Relaxed structures from a DFT study of these cases:
- pentakis(dimethylamido)tantalum adsorbed on a full inhibitor layer of aniline (bound by aniline → C6H6N* + ½ H2; 1.9 per nm²) on bare Ru(0001)
- the reaction Ta(NMe2)5 → C10H29N5Ta* + H* (by C-H scission; Ta(NMe2)5 = pentakis(dimethylamido)tantalum) at a full inhibitor layer of aniline (bound by aniline → C6H6N* + ½ H2; 1.9 per nm²) on bare Ru(0001)
- the reaction [C6H5N]H* + Ta(NMe2)5 → [C6H5N]Ta(NMe2)4* + HNMe2 (Ta(NMe2)5 = pentakis(dimethylamido)tantalum) at a full inhibitor layer of aniline (bound by aniline → C6H6N* + ½ H2; 1.9 per nm²) on bare Ru(0001)
- the reaction Ta(NMe2)5 → Ta(NMe2)4* + NMe2* (Ta(NMe2)5 = pentakis(dimethylamido)tantalum) at a full inhibitor layer of aniline (bound by aniline → C6H6N* + ½ H2; 1.9 per nm²) on bare Ru(0001)
- pentakis(dimethylamido)tantalum adsorbed on a full inhibitor layer of aniline (bound by aniline → C6H6N* + ½ H2; 1.9 per nm²), less one molecule per cell, on bare Ru(0001)
- the reaction Ta(NMe2)5 → C10H29N5Ta* + H* (by C-H scission; Ta(NMe2)5 = pentakis(dimethylamido)tantalum) at a full inhibitor layer of aniline (bound by aniline → C6H6N* + ½ H2; 1.9 per nm²), less one molecule per cell, on bare Ru(0001)
- the reaction Ta(NMe2)5 → Ta(NMe2)4* + NMe2* (Ta(NMe2)5 = pentakis(dimethylamido)tantalum) at a full inhibitor layer of aniline (bound by aniline → C6H6N* + ½ H2; 1.9 per nm²), less one molecule per cell, on bare Ru(0001)
- the reaction [C6H5N]H* + Ta(NMe2)5 → [C6H5N]Ta(NMe2)4* + HNMe2 (Ta(NMe2)5 = pentakis(dimethylamido)tantalum) at a full inhibitor layer of aniline (bound by aniline → C6H6N* + ½ H2; 1.9 per nm²), less one molecule per cell, on bare Ru(0001)

They can include metastable forms and reference structures, such as a clean host or a free molecule. Learned potentials proposed many of the starting structures, and made any amorphous part.

A slab (C28H48N8Ru100Ta), relaxed in r2SCAN+rVV10 with the first 50 atoms held:
185
Lattice="13.485 0 0 -6.7425 11.6784 0 0 0 30" pbc="T T F"
Ru 0 1.557 6
Ru 2.697 1.557 6
Ru 5.394 1.557 6
Ru 8.091 1.557 6
Ru 10.788 1.557 6
Ru -1.349 3.893 6
Ru 1.348 3.893 6
Ru 4.045 3.893 6
Ru 6.742 3.893 6
Ru 9.439 3.893 6
Ru -2.697 6.229 6
Ru 0 6.229 6
Ru 2.697 6.229 6
Ru 5.394 6.229 6
Ru 8.091 6.229 6
Ru -4.046 8.564 6
Ru -1.349 8.564 6
Ru 1.348 8.564 6
Ru 4.045 8.564 6
Ru 6.742 8.564 6
Ru -5.394 10.9 6
Ru -2.697 10.9 6
Ru 0 10.9 6
Ru 2.697 10.9 6
Ru 5.394 10.9 6
Ru 1.348 0.779 8.126
Ru 4.045 0.779 8.126
Ru 6.742 0.779 8.126
Ru 9.439 0.779 8.126
Ru 12.136 0.779 8.126
Ru 0 3.114 8.126
Ru 2.697 3.114 8.126
Ru 5.394 3.114 8.126
Ru 8.091 3.114 8.126
Ru 10.788 3.114 8.126
Ru -1.349 5.45 8.126
Ru 1.348 5.45 8.126
Ru 4.045 5.45 8.126
Ru 6.742 5.45 8.126
Ru 9.439 5.45 8.126
Ru -2.697 7.786 8.126
Ru 0 7.786 8.126
Ru 2.697 7.786 8.126
Ru 5.394 7.786 8.126
Ru 8.091 7.786 8.126
Ru -4.046 10.121 8.126
Ru -1.349 10.121 8.126
Ru 1.348 10.121 8.126
Ru 4.045 10.121 8.126
Ru 6.742 10.121 8.126
Ru 2.691 1.564 10.239
Ru 8.099 1.553 10.248
Ru -1.348 3.893 10.227
Ru 1.348 3.904 10.248
Ru 6.746 3.882 10.245
Ru 9.44 3.901 10.247
Ru 5.398 6.23 10.225
Ru -1.344 8.559 10.242
Ru 4.043 8.567 10.244
Ru -2.691 10.902 10.226
Ru 5.4 1.548 10.26
Ru -0.003 1.554 10.253
Ru 10.799 1.557 10.258
Ru 4.054 3.895 10.251
Ru -2.703 6.233 10.262
Ru 0.006 6.218 10.269
Ru 2.697 6.234 10.262
Ru 8.085 6.235 10.274
Ru -4.042 8.566 10.264
Ru 1.348 8.567 10.255
Ru 6.746 8.564 10.252
Ru -5.389 10.904 10.256
Ru -0.002 10.908 10.265
Ru 2.702 10.911 10.257
Ru 5.397 10.901 10.262
Ru 12.151 0.727 12.311
Ru 1.347 0.777 12.294
Ru 4.029 0.834 12.32
Ru 9.452 0.755 12.293
Ru 0.04 3.082 12.327
Ru 2.705 3.123 12.267
Ru 5.413 3.116 12.292
Ru 8.12 3.087 12.269
Ru 10.774 3.105 12.344
Ru 4.052 5.442 12.323
Ru 6.784 5.392 12.345
Ru -1.357 5.492 12.337
Ru 9.451 5.457 12.293
Ru -2.676 7.785 12.29
Ru 0.034 7.805 12.28
Ru 2.666 7.833 12.294
Ru 5.393 7.817 12.312
Ru -4.046 10.131 12.317
Ru 1.394 10.11 12.287
Ru 4.041 10.156 12.296
Ru 6.721 10.157 12.292
Ru 6.777 0.804 12.359
Ru 1.369 5.472 12.362
Ru 8.108 7.792 12.352
Ru -1.312 10.086 12.356
C 2.936 0.043 14.407
C 5.431 0.087 14.448
C -1.118 2.537 14.41
C 5.625 4.734 14.415
C 4.32 6.815 14.437
C 6.809 6.93 14.432
C 5.524 7.605 14.441
C -2.561 9.606 14.448
C 4.161 0.79 14.452
N 6.573 0.833 14.494
C 11.078 3.172 14.487
C 0.099 3.293 14.456
C -2.451 4.603 14.459
C 0.039 4.744 14.453
C -1.254 5.396 14.492
N 1.212 5.433 14.507
C 4.346 5.39 14.476
C 6.847 5.483 14.489
N 7.943 7.691 14.484
C -3.822 10.29 14.469
C -1.311 10.311 14.502
H 2.015 0.565 14.679
H 12.422 1.482 14.681
H 5.68 3.675 14.684
H 1.022 6.408 14.745
H 3.396 7.306 14.733
H -2.561 8.552 14.732
H 7.36 0.254 14.785
H 10.102 5.086 14.752
H 8.732 7.102 14.755
H -4.692 9.765 14.847
H 4.161 1.792 14.869
H 10.249 2.622 14.921
H 0.998 2.848 14.872
H 3.474 4.87 14.855
H 7.736 5.007 14.893
H -1.295 6.401 14.904
H 5.503 8.596 14.882
H -0.438 9.822 14.923
H 1.952 8.854 15.112
H 6.085 10.804 15.137
H 3.495 9.725 15.168
H 1.979 10.581 15.45
C 2.519 9.637 15.652
H 10.822 0.283 15.767
C 6.334 10.658 16.209
H 6.898 9.731 16.294
H -6.496 11.5 16.49
C 11.123 0.168 16.821
H 2.376 6.913 16.894
H 7.418 7.167 16.981
N 5.144 10.624 17.029
H 11.728 1.049 17.084
N 2.632 9.367 17.055
H 0.716 8.454 17.151
H 5.815 6.484 17.302
H 10.22 0.177 17.433
H 3.316 5.508 17.41
C 1.317 9.236 17.646
H 0.753 10.178 17.553
C 6.639 7.044 17.747
C 2.763 6.391 17.766
H 8.118 9.202 18.085
N 6.188 8.326 18.238
Ta 4.329 9.128 18.163
H 1.912 6.017 18.356
H 7.075 6.439 18.557
N 3.613 7.259 18.551
H 1.381 8.981 18.705
C 7.296 9.07 18.805
H 6.979 10.062 19.131
H 4.706 5.616 19.337
H 12.006 0.026 19.459
C 4.164 6.512 19.67
H 7.711 8.541 19.676
N 4.019 10.063 19.883
H 3.36 6.171 20.339
H 4.853 7.127 20.251
C 4.625 11.329 20.257
H 10.598 0.406 20.468
H 2.71 8.616 20.668
C 3.15 9.575 20.939
H 2.336 10.287 21.136
H 5.234 11.218 21.165
H 3.708 9.445 21.877

A slab (C28H48N8Ru100Ta), relaxed in r2SCAN+rVV10 with the first 50 atoms held:
185
Lattice="13.485 0 0 -6.7425 11.6784 0 0 0 30" pbc="T T F"
Ru 0 1.557 6
Ru 2.697 1.557 6
Ru 5.394 1.557 6
Ru 8.091 1.557 6
Ru 10.788 1.557 6
Ru -1.349 3.893 6
Ru 1.348 3.893 6
Ru 4.045 3.893 6
Ru 6.742 3.893 6
Ru 9.439 3.893 6
Ru -2.697 6.229 6
Ru 0 6.229 6
Ru 2.697 6.229 6
Ru 5.394 6.229 6
Ru 8.091 6.229 6
Ru -4.046 8.564 6
Ru -1.349 8.564 6
Ru 1.348 8.564 6
Ru 4.045 8.564 6
Ru 6.742 8.564 6
Ru -5.394 10.9 6
Ru -2.697 10.9 6
Ru 0 10.9 6
Ru 2.697 10.9 6
Ru 5.394 10.9 6
Ru 1.348 0.779 8.126
Ru 4.045 0.779 8.126
Ru 6.742 0.779 8.126
Ru 9.439 0.779 8.126
Ru 12.136 0.779 8.126
Ru 0 3.114 8.126
Ru 2.697 3.114 8.126
Ru 5.394 3.114 8.126
Ru 8.091 3.114 8.126
Ru 10.788 3.114 8.126
Ru -1.349 5.45 8.126
Ru 1.348 5.45 8.126
Ru 4.045 5.45 8.126
Ru 6.742 5.45 8.126
Ru 9.439 5.45 8.126
Ru -2.697 7.786 8.126
Ru 0 7.786 8.126
Ru 2.697 7.786 8.126
Ru 5.394 7.786 8.126
Ru 8.091 7.786 8.126
Ru -4.046 10.121 8.126
Ru -1.349 10.121 8.126
Ru 1.348 10.121 8.126
Ru 4.045 10.121 8.126
Ru 6.742 10.121 8.126
Ru 2.69 1.562 10.239
Ru 8.098 1.553 10.249
Ru -1.35 3.893 10.227
Ru 6.744 3.882 10.245
Ru 9.44 3.9 10.25
Ru 5.397 6.229 10.223
Ru -1.345 8.558 10.242
Ru 4.041 8.566 10.242
Ru -2.692 10.901 10.227
Ru 5.399 1.547 10.261
Ru -0.004 1.554 10.253
Ru 10.798 1.556 10.257
Ru 1.347 3.902 10.25
Ru 4.053 3.894 10.251
Ru -2.705 6.232 10.262
Ru 0.005 6.218 10.268
Ru 2.697 6.233 10.262
Ru 8.084 6.234 10.274
Ru -4.043 8.565 10.264
Ru 1.348 8.565 10.255
Ru 6.746 8.563 10.252
Ru -5.389 10.903 10.256
Ru -0.002 10.906 10.267
Ru 2.701 10.911 10.257
Ru 5.397 10.901 10.263
Ru 12.148 0.728 12.312
Ru 1.345 0.778 12.295
Ru 4.029 0.831 12.318
Ru 9.45 0.756 12.292
Ru 0.037 3.083 12.323
Ru 2.704 3.12 12.269
Ru 5.411 3.114 12.293
Ru 8.116 3.087 12.271
Ru 10.774 3.104 12.342
Ru 4.05 5.44 12.319
Ru 6.779 5.396 12.336
Ru -1.359 5.492 12.332
Ru 9.448 5.456 12.296
Ru -2.678 7.785 12.291
Ru 0.035 7.804 12.281
Ru 2.666 7.829 12.297
Ru 5.39 7.819 12.31
Ru -4.046 10.131 12.315
Ru 1.393 10.107 12.29
Ru 4.044 10.158 12.295
Ru 6.721 10.157 12.291
Ru 6.777 0.802 12.361
Ru 1.365 5.469 12.362
Ru 8.106 7.792 12.354
Ru -1.313 10.084 12.351
C 2.94 0.027 14.41
C 5.435 0.073 14.45
C -1.145 2.532 14.422
C 5.582 4.757 14.425
C 4.297 6.852 14.423
C 6.788 6.94 14.436
C 5.51 7.626 14.441
C 4.165 0.776 14.451
N 6.578 0.814 14.496
C 11.055 3.169 14.494
C 0.074 3.285 14.457
C -2.473 4.598 14.462
C 0.018 4.736 14.454
C -1.274 5.39 14.489
N 1.191 5.424 14.506
C 4.312 5.425 14.474
C 6.812 5.493 14.483
N 7.928 7.69 14.492
C -2.556 9.592 14.453
C -3.816 10.275 14.471
C -1.308 10.298 14.501
H 2.018 0.547 14.683
H 12.392 1.477 14.691
H 5.626 3.699 14.695
H 1.004 6.4 14.743
H 3.377 7.358 14.712
H -2.556 8.537 14.735
H 7.364 0.232 14.784
H 3.43 4.913 14.842
H 10.08 5.084 14.751
H 8.711 7.093 14.762
H -4.688 9.747 14.838
H 4.164 1.777 14.868
H 10.217 2.618 14.907
H 0.973 2.839 14.872
H 7.696 5.007 14.886
H -1.314 6.396 14.897
H 5.493 8.619 14.873
H 2.241 9.298 14.899
H -0.429 9.808 14.908
H 3.787 10.091 15.228
H 6.078 10.882 15.216
C 2.785 9.927 15.631
H 2.269 10.904 15.627
H 11.012 0.492 16.219
H 6.942 9.686 16.199
C 6.426 10.644 16.242
H -6.33 11.427 16.511
H 0.927 8.393 16.63
H 2.563 6.767 16.793
N 2.806 9.332 16.943
H 7.342 6.749 16.986
C 11.404 0.218 17.209
N 5.331 10.604 17.182
C 1.442 9.055 17.349
H 5.682 6.267 17.366
H 0.855 9.985 17.397
H 12.105 1.011 17.509
H 3.431 5.4 17.499
C 2.849 6.305 17.735
C 6.561 6.778 17.759
H 8.252 8.772 17.77
H 10.568 0.213 17.91
N 6.257 8.144 18.129
Ta 4.436 9.042 18.148
H 1.937 5.967 18.25
H 1.408 8.574 18.326
N 3.613 7.222 18.55
H 6.944 6.207 18.619
C 7.477 8.809 18.551
H 7.295 9.856 18.79
H 7.895 8.32 19.443
H 4.615 5.644 19.555
C 4.037 6.553 19.771
H 5.801 11.203 19.785
N 4.132 9.93 19.895
H 3.166 6.248 20.368
H 4.658 7.209 20.383
H 2.385 8.856 20.358
C 4.993 10.949 20.468
H 11.167 0.188 20.681
C 3.009 9.647 20.771
H 2.387 10.542 20.912
H 5.432 10.607 21.415
H 3.355 9.326 21.763

A slab (C28H48N8Ru100Ta), relaxed in r2SCAN+rVV10 with the first 50 atoms held:
185
Lattice="13.485 0 0 -6.7425 11.6784 0 0 0 30" pbc="T T F"
Ru 0 1.557 6
Ru 2.697 1.557 6
Ru 5.394 1.557 6
Ru 8.091 1.557 6
Ru 10.788 1.557 6
Ru -1.349 3.893 6
Ru 1.348 3.893 6
Ru 4.045 3.893 6
Ru 6.742 3.893 6
Ru 9.439 3.893 6
Ru -2.697 6.229 6
Ru 0 6.229 6
Ru 2.697 6.229 6
Ru 5.394 6.229 6
Ru 8.091 6.229 6
Ru -4.046 8.564 6
Ru -1.349 8.564 6
Ru 1.348 8.564 6
Ru 4.045 8.564 6
Ru 6.742 8.564 6
Ru -5.394 10.9 6
Ru -2.697 10.9 6
Ru 0 10.9 6
Ru 2.697 10.9 6
Ru 5.394 10.9 6
Ru 1.348 0.779 8.126
Ru 4.045 0.779 8.126
Ru 6.742 0.779 8.126
Ru 9.439 0.779 8.126
Ru 12.136 0.779 8.126
Ru 0 3.114 8.126
Ru 2.697 3.114 8.126
Ru 5.394 3.114 8.126
Ru 8.091 3.114 8.126
Ru 10.788 3.114 8.126
Ru -1.349 5.45 8.126
Ru 1.348 5.45 8.126
Ru 4.045 5.45 8.126
Ru 6.742 5.45 8.126
Ru 9.439 5.45 8.126
Ru -2.697 7.786 8.126
Ru 0 7.786 8.126
Ru 2.697 7.786 8.126
Ru 5.394 7.786 8.126
Ru 8.091 7.786 8.126
Ru -4.046 10.121 8.126
Ru -1.349 10.121 8.126
Ru 1.348 10.121 8.126
Ru 4.045 10.121 8.126
Ru 6.742 10.121 8.126
Ru 2.687 1.561 10.243
Ru -1.343 3.894 10.232
Ru 4.051 3.89 10.241
Ru 6.744 3.881 10.242
Ru 9.44 3.898 10.24
Ru 5.397 6.223 10.22
Ru -1.347 8.556 10.239
Ru 6.743 8.556 10.249
Ru -2.693 10.902 10.225
Ru 2.701 10.891 10.248
Ru 5.387 10.906 10.246
Ru 5.395 1.547 10.266
Ru -0.012 1.56 10.269
Ru 8.087 1.556 10.252
Ru 10.807 1.558 10.251
Ru 1.341 3.902 10.254
Ru -2.704 6.233 10.261
Ru 0.001 6.216 10.261
Ru 2.694 6.232 10.261
Ru 8.085 6.231 10.27
Ru -4.043 8.563 10.263
Ru 1.349 8.567 10.257
Ru 4.036 8.565 10.25
Ru -5.383 10.911 10.252
Ru -0.002 10.91 10.264
Ru 1.357 0.787 12.291
Ru 4.022 0.83 12.329
Ru 9.407 0.786 12.259
Ru 2.705 3.121 12.265
Ru 5.41 3.124 12.294
Ru 8.121 3.092 12.266
Ru 10.787 3.114 12.319
Ru 4.045 5.439 12.327
Ru 9.455 5.452 12.289
Ru -2.688 7.793 12.291
Ru 0.033 7.808 12.274
Ru 2.659 7.836 12.299
Ru 5.392 7.787 12.286
Ru -4.049 10.125 12.324
Ru -1.309 10.092 12.328
Ru 1.383 10.088 12.286
Ru 6.764 10.13 12.26
Ru 12.112 0.692 12.358
Ru 6.77 0.801 12.375
Ru 0.04 3.094 12.356
Ru 6.787 5.385 12.35
Ru -1.371 5.511 12.356
Ru 1.371 5.482 12.357
Ru 8.096 7.785 12.353
Ru 4.067 10.158 12.365
N 4.723 11.231 14.119
C 2.914 0.041 14.422
C 11.119 3.331 14.45
C 5.677 4.617 14.381
C -2.403 4.773 14.399
C 4.266 6.632 14.419
C 6.759 6.867 14.414
C 5.44 7.479 14.399
C -2.654 9.563 14.424
H 6.56 10.157 14.413
C 5.411 0.002 14.457
H 9.634 0.593 14.456
C 4.166 0.747 14.463
N 6.581 0.701 14.539
C -1.078 2.695 14.482
C 0.136 3.435 14.498
C 0.089 4.885 14.469
C 4.365 5.215 14.473
C 6.865 5.426 14.483
C -1.199 5.549 14.497
N 1.266 5.558 14.526
N 7.857 7.682 14.509
C -1.379 10.229 14.476
C -3.887 10.288 14.481
H 5.78 3.555 14.627
H 2.014 0.596 14.695
H 10.139 5.258 14.666
H 1.078 6.55 14.686
H 3.328 7.088 14.729
H 8.667 7.107 14.745
H -2.684 8.502 14.683
H 7.338 0.051 14.757
H 12.453 1.663 14.793
H 3.521 4.645 14.846
H 4.195 1.754 14.868
H 10.273 2.809 14.874
H 1.04 2.993 14.904
H 7.786 4.99 14.864
H -1.23 6.568 14.876
H 5.357 8.443 14.876
H -0.519 9.701 14.879
H -4.769 9.779 14.854
C 10.423 0.054 15.009
C 5.812 10.757 14.962
H 6.353 11.593 15.434
H 7.867 2.604 15.545
H 3.193 10.903 15.541
H 10.833 0.751 15.759
H 5.44 10.113 15.774
H -3.265 7.054 16.421
H 5.593 2.562 16.52
C 8.25 2.609 16.575
H 9.222 3.103 16.595
H 6.521 6.543 16.748
H 8.383 1.559 16.867
H -2.318 4.84 17
H 8.722 7.595 17.183
H 4.849 6.489 17.294
C -3.82 7.079 17.366
C 6.017 2.64 17.524
N 7.327 3.275 17.484
C 5.864 6.771 17.595
H 5.905 7.856 17.751
H 6.102 1.619 17.919
N 9.445 5.728 17.856
C -2.791 4.979 17.979
H -3.223 7.663 18.079
H 5.333 3.207 18.16
H 10.515 3.987 18.408
Ta 7.814 4.859 18.513
H -2.087 5.507 18.634
N 6.291 6.046 18.788
H 4.394 5.906 19.696
C 5.414 6.239 19.924
H 7.835 2.115 19.99
H 5.361 7.301 20.194
N 8.237 4.148 20.293
C 8.245 2.773 20.755
H 5.778 5.679 20.785
H 8.775 6.092 20.905
H 9.265 2.44 20.992
C 8.773 5.067 21.287
H 9.804 4.804 21.557
H 7.643 2.665 21.667
H 8.168 5.052 22.203

A slab (C28H48N8Ru100Ta), relaxed in r2SCAN+rVV10 with the first 50 atoms held:
185
Lattice="13.485 0 0 -6.7425 11.6784 0 0 0 30" pbc="T T F"
Ru 0 1.557 6
Ru 2.697 1.557 6
Ru 5.394 1.557 6
Ru 8.091 1.557 6
Ru 10.788 1.557 6
Ru -1.349 3.893 6
Ru 1.348 3.893 6
Ru 4.045 3.893 6
Ru 6.742 3.893 6
Ru 9.439 3.893 6
Ru -2.697 6.229 6
Ru 0 6.229 6
Ru 2.697 6.229 6
Ru 5.394 6.229 6
Ru 8.091 6.229 6
Ru -4.046 8.564 6
Ru -1.349 8.564 6
Ru 1.348 8.564 6
Ru 4.045 8.564 6
Ru 6.742 8.564 6
Ru -5.394 10.9 6
Ru -2.697 10.9 6
Ru 0 10.9 6
Ru 2.697 10.9 6
Ru 5.394 10.9 6
Ru 1.348 0.779 8.126
Ru 4.045 0.779 8.126
Ru 6.742 0.779 8.126
Ru 9.439 0.779 8.126
Ru 12.136 0.779 8.126
Ru 0 3.114 8.126
Ru 2.697 3.114 8.126
Ru 5.394 3.114 8.126
Ru 8.091 3.114 8.126
Ru 10.788 3.114 8.126
Ru -1.349 5.45 8.126
Ru 1.348 5.45 8.126
Ru 4.045 5.45 8.126
Ru 6.742 5.45 8.126
Ru 9.439 5.45 8.126
Ru -2.697 7.786 8.126
Ru 0 7.786 8.126
Ru 2.697 7.786 8.126
Ru 5.394 7.786 8.126
Ru 8.091 7.786 8.126
Ru -4.046 10.121 8.126
Ru -1.349 10.121 8.126
Ru 1.348 10.121 8.126
Ru 4.045 10.121 8.126
Ru 6.742 10.121 8.126
Ru 2.688 1.561 10.241
Ru -1.345 3.894 10.233
Ru 4.052 3.889 10.24
Ru 6.745 3.88 10.243
Ru 9.442 3.896 10.245
Ru 5.398 6.223 10.217
Ru -1.347 8.555 10.238
Ru 4.035 8.564 10.25
Ru 6.744 8.557 10.248
Ru -2.695 10.904 10.226
Ru 2.702 10.892 10.247
Ru 5.388 10.906 10.247
Ru 5.395 1.548 10.268
Ru -0.012 1.559 10.27
Ru 8.088 1.557 10.252
Ru 10.807 1.559 10.252
Ru 1.34 3.902 10.255
Ru -2.704 6.232 10.26
Ru 0.001 6.216 10.262
Ru 2.693 6.232 10.261
Ru 8.086 6.231 10.273
Ru -4.043 8.563 10.263
Ru 1.35 8.564 10.257
Ru -5.383 10.91 10.252
Ru -0.001 10.911 10.26
Ru 1.36 0.79 12.293
Ru 4.023 0.829 12.338
Ru 9.408 0.787 12.258
Ru 0.037 3.1 12.338
Ru 2.707 3.118 12.265
Ru 5.411 3.123 12.298
Ru 8.114 3.092 12.268
Ru 10.781 3.116 12.33
Ru 4.048 5.439 12.311
Ru 6.784 5.392 12.344
Ru 9.455 5.451 12.293
Ru -2.69 7.794 12.29
Ru 0.035 7.806 12.276
Ru 2.656 7.834 12.303
Ru 5.393 7.792 12.281
Ru -4.046 10.122 12.329
Ru -1.309 10.089 12.31
Ru 1.382 10.084 12.282
Ru 6.766 10.133 12.259
Ru 12.108 0.692 12.36
Ru 6.776 0.793 12.375
Ru -1.373 5.514 12.361
Ru 1.372 5.471 12.361
Ru 8.095 7.792 12.354
Ru 4.068 10.159 12.363
N 4.698 11.24 14.125
C 2.946 0.088 14.437
H 9.596 0.596 14.432
C 5.655 4.661 14.405
C -2.434 4.831 14.415
C 4.26 6.693 14.402
C 6.751 6.908 14.428
C 5.439 7.528 14.398
C -2.722 9.556 14.423
H 6.547 10.206 14.446
C -1.305 11.609 14.449
N 6.637 0.582 14.538
C 4.229 0.731 14.47
C -1.2 2.706 14.481
C 0.047 3.399 14.481
C 11.028 3.389 14.474
C 0.059 4.848 14.474
C 4.35 5.275 14.457
N 1.261 5.482 14.549
C 6.844 5.469 14.483
C -1.202 5.559 14.506
N 7.856 7.715 14.522
C -1.415 10.166 14.461
C -3.917 10.335 14.491
H 2.07 0.679 14.714
H 5.745 3.599 14.659
H 10.132 5.36 14.682
H 1.098 6.479 14.707
H 8.666 7.134 14.744
H 3.317 7.162 14.68
H -2.796 8.499 14.693
H 0.627 11.569 14.713
H 4.323 1.744 14.847
H 12.301 1.672 14.783
H 3.485 4.714 14.779
H 7.776 5.033 14.826
H 5.353 8.506 14.841
H 0.926 2.904 14.879
H 10.163 2.9 14.906
H -1.196 6.579 14.882
H -0.578 9.598 14.858
H -4.819 9.864 14.861
C 10.378 0.056 14.996
C 5.784 10.793 14.986
H 3.14 10.9 15.514
H 6.305 11.643 15.456
H 7.728 2.278 15.595
H 10.766 0.752 15.758
H 5.412 10.153 15.803
H 2.464 3.701 16.183
H 8.372 3.789 16.286
C 7.942 2.819 16.528
H 3.687 2.509 16.682
H 6.82 8.117 16.781
H 5.988 1.042 16.889
H 2.651 6.014 16.94
H 8.623 6.468 16.89
C 3.072 3.341 17.021
H 8.682 2.246 17.104
N 6.711 2.969 17.293
H 5.199 7.669 17.313
N 3.895 4.425 17.528
C 6.254 7.626 17.581
N 6.695 6.248 17.718
C 6.192 1.683 17.753
H 2.387 2.984 17.802
C 3.117 5.614 17.847
C 8.147 6.141 17.82
Ta 5.78 4.547 17.933
H 8.459 5.108 18.017
H 5.263 1.813 18.319
H 3.753 6.389 18.289
H 6.919 1.185 18.406
H 6.414 8.173 18.519
H 2.334 5.373 18.577
H 8.524 6.761 18.643
H 3.865 3.284 19.923
N 5.679 4.347 19.905
H 7.462 5.399 20.301
C 4.67 3.57 20.6
C 6.711 4.803 20.819
H 5.094 2.654 21.034
H 7.221 3.958 21.301
H 4.234 4.151 21.424
H 6.279 5.425 21.614
